Relaxed crystal structures

NaSbSe2 (C2/c), relaxed in r2SCAN:
{"group": "C2/c", "cell": {"a": 8.459, "b": 8.666, "c": 7.186, "beta": 123.74}, "sites": [["Na", "4e", 0, 0.6362, 0.25], ["Sb", "4e", 0, 0.0974, 0.25], ["Se", "8f", 0.2283, 0.9042, 0.2372]]}

NaSbSe2 (Cc), relaxed in r2SCAN:
{"group": "Cc", "cell": {"a": 13.471, "b": 6.078, "c": 6.041, "beta": 113.69}, "sites": [["Na", "4a", 0, 0.2412, 0], ["Sb", "4a", 0.2173, 0.2769, 0.6783], ["Se", "4a", 0.0148, 0.2597, 0.5136], ["Se", "4a", 0.2518, 0.2938, 0.2715]]}

KSbTe2 (R-3m), relaxed in r2SCAN:
{"group": "R-3m", "cell": {"a": 4.478, "c": 24.779}, "sites": [["K", "3a", 0, 0, 0], ["Sb", "3b", 0, 0, 0.5], ["Te", "6c", 0, 0, 0.236]]}

NaSbTe2 (R-3m), relaxed in r2SCANh:
{"group": "R-3m", "cell": {"a": 4.394, "c": 22.644}, "sites": [["Na", "3a", 0, 0, 0], ["Sb", "3b", 0, 0, 0.5], ["Te", "6c", 0, 0, 0.2437]]}

KSbTe2 (C2/c), relaxed in r2SCANh:
{"group": "C2/c", "cell": {"a": 9.523, "b": 10.282, "c": 7.795, "beta": 121.06}, "sites": [["K", "4e", 0, 0.6475, 0.25], ["Sb", "4e", 0, 0.0815, 0.25], ["Te", "8f", 0.2158, 0.9147, 0.2171]]}

NaSbSe2 (Pc), relaxed in r2SCANh:
{"group": "Pc", "cell": {"a": 6.17, "b": 6.091, "c": 6.035, "beta": 92.59}, "sites": [["Na", "2a", 0, 0.2488, 0], ["Sb", "2a", 0.437, 0.2758, 0.5373], ["Se", "2a", 0.0333, 0.2536, 0.5013], ["Se", "2a", 0.502, 0.2997, 0.9765]]}

NaSbTe2 (P63mc), relaxed in r2SCAN:
{"group": "P6_3mc", "cell": {"a": 4.395, "c": 15.192}, "sites": [["Na", "2b", "1/3", "2/3", 0.756], ["Sb", "2b", "1/3", "2/3", 0.5037], ["Te", "2b", "1/3", "2/3", 0.1206], ["Te", "2a", 0, 0, 0.3873]]}

NaAsTe2 (Cc), relaxed in r2SCANh:
{"group": "Cc", "cell": {"a": 13.915, "b": 6.412, "c": 6.3, "beta": 111.21}, "sites": [["Na", "4a", 0, 0.2249, 0], ["As", "4a", 0.2038, 0.2959, 0.6407], ["Te", "4a", 0.0077, 0.2719, 0.507], ["Te", "4a", 0.2488, 0.3081, 0.2629]]}

NaSbSe2 (P-1), relaxed in r2SCANh:
{"group": "P-1", "cell": {"a": 7.221, "b": 7.233, "c": 7.455, "alpha": 81.01, "beta": 71.42, "gamma": 60.11}, "sites": [["Na", "1a", 0, 0, 0], ["Na", "2i", 0.316, 0.344, 0.9993], ["Sb", "1f", 0.5, 0, 0.5], ["Sb", "2i", 0.1832, 0.6677, 0.4567], ["Se", "2i", 0.0806, 0.3087, 0.7391], ["Se", "2i", 0.2731, 0.966, 0.2597], ["Se", "2i", 0.4534, 0.6593, 0.7367]]}

NaSbSe2 (P-1), relaxed in r2SCAN:
{"group": "P-1", "cell": {"a": 7.204, "b": 7.213, "c": 7.446, "alpha": 80.96, "beta": 71.38, "gamma": 60.07}, "sites": [["Na", "1a", 0, 0, 0], ["Na", "2i", 0.3202, 0.3405, 0.9996], ["Sb", "1f", 0.5, 0, 0.5], ["Sb", "2i", 0.1801, 0.6676, 0.4651], ["Se", "2i", 0.0811, 0.3147, 0.7381], ["Se", "2i", 0.2657, 0.9728, 0.2616], ["Se", "2i", 0.4471, 0.6596, 0.7357]]}

NaSbSe2 (P21/c), relaxed in r2SCAN:
{"group": "P2_1/c", "cell": {"a": 6.09, "b": 6.002, "c": 12.363, "beta": 92.27}, "sites": [["Na", "4e", 0.7499, 0.7438, -0.0002], ["Sb", "4e", 0.7832, 0.2329, 0.2171], ["Se", "4e", 0.7504, 0.2438, 0.015], ["Se", "4e", 0.7856, 0.787, 0.2508]]}

NaSbSe2 (P21/c), relaxed in r2SCAN:
{"group": "P2_1/n", "cell": {"a": 6.114, "b": 5.953, "c": 11.956, "beta": 88.66}, "sites": [["Na", "4e", 0.7414, 0.5198, 0.1257], ["Sb", "4e", 0.2803, 0.9928, 0.1283], ["Se", "4e", 0.7007, 0.0204, 0.1198], ["Se", "4e", 0.2372, 0.5523, 0.1346]]}
